Relaxed structures: P4/mmm FePd(100) on P4/mmm FePt(100)

1 cell of FePd(100) on 1 of FePt(100), with [010] along [010]; the film is strained by +1.0% and −0.3% in the plane and −0.4% along its normal. The learned potential PET-MAD placed the film on the substrate, for up to three pairs of terminations. DFT then relaxed up to 6 Å on each side of the interface, with the rest of the substrate held and the rest of the film rigid, and the same atoms of each slab alone.

The interface (10 Fe, 5 Pd and 5 Pt atoms), relaxed in r2SCAN+rVV10:
20
Lattice="2.7272 0 0 0 3.7091 0 0 0 40.32" pbc="T T F"
Pt 1.364 1.855 7.394
Fe 0 0 8.758
Pt 1.364 1.855 10.121
Fe 0 0 11.485
Pt 1.364 1.855 12.848
Fe 0 0 14.212
Pt 1.363 1.859 15.561
Fe 2.725 0.012 16.896
Pt 1.362 1.877 18.308
Fe 0.005 3.689 19.605
Fe 1.371 1.649 20.924
Pd 0 3.456 22.227
Fe 1.346 1.61 23.599
Pd 2.694 3.47 24.935
Fe 1.319 1.62 26.272
Pd 2.683 3.474 27.617
Fe 1.319 1.62 28.962
Pd 2.683 3.474 30.306
Fe 1.319 1.62 31.651
Pd 2.683 3.474 32.996

The slab of P4/mmm FePt(100) alone (5 Fe and 5 Pt atoms), relaxed in r2SCAN+rVV10:
10
Lattice="2.7272 0 0 0 3.7091 0 0 0 25.6" pbc="T T F"
Pt 1.364 1.855 6.664
Fe 0 0 8.027
Pt 1.364 1.855 9.391
Fe 0 0 10.755
Pt 1.364 1.855 12.118
Fe 0 0 13.482
Pt 1.362 1.855 14.849
Fe 2.725 0 16.227
Pt 1.36 1.855 17.624
Fe 2.724 0 18.694

The strained slab of P4/mmm FePd(100) alone (5 Fe and 5 Pd atoms), relaxed in r2SCAN+rVV10:
10
Lattice="2.7272 0 0 0 3.7091 0 0 0 25.6" pbc="T T F"
Fe 1.853 1.893 6.928
Pd 0.49 0.039 8.027
Fe 1.854 1.893 9.397
Pd 0.49 0.039 10.77
Fe 1.854 1.893 12.128
Pd 0.49 0.039 13.472
Fe 1.854 1.893 14.817
Pd 0.49 0.039 16.162
Fe 1.854 1.893 17.507
Pd 0.49 0.039 18.852

The interface (10 Fe, 5 Pd and 5 Pt atoms), relaxed in r2SCAN+rVV10:
20
Lattice="2.7272 0 0 0 3.7091 0 0 0 40.32" pbc="T T F"
Fe 0 0 7.344
Pt 1.364 1.855 8.708
Fe 0 0 10.072
Pt 1.364 1.855 11.435
Fe 0 0 12.799
Pt 1.364 1.855 14.162
Fe 0 0 15.557
Pt 1.364 1.855 16.894
Fe 0 0 18.257
Pt 1.364 1.855 19.62
Fe 0.001 0 20.93
Pd 1.365 1.855 22.324
Fe 0.001 0 23.652
Pd 1.365 1.854 25.014
Fe 0.001 0 26.357
Pd 1.365 1.854 27.702
Fe 0.001 0 29.047
Pd 1.365 1.854 30.392
Fe 0.001 0 31.737
Pd 1.365 1.854 33.081

The slab of P4/mmm FePt(100) alone (5 Fe and 5 Pt atoms), relaxed in r2SCAN+rVV10:
10
Lattice="2.7272 0 0 0 3.7091 0 0 0 25.6" pbc="T T F"
Fe 0 0 6.664
Pt 1.364 1.855 8.027
Fe 0 0 9.391
Pt 1.364 1.855 10.755
Fe 0 0 12.118
Pt 1.364 1.855 13.482
Fe 2.727 0 14.817
Pt 1.363 1.854 16.189
Fe 2.727 0 17.616
Pt 1.363 1.854 18.859
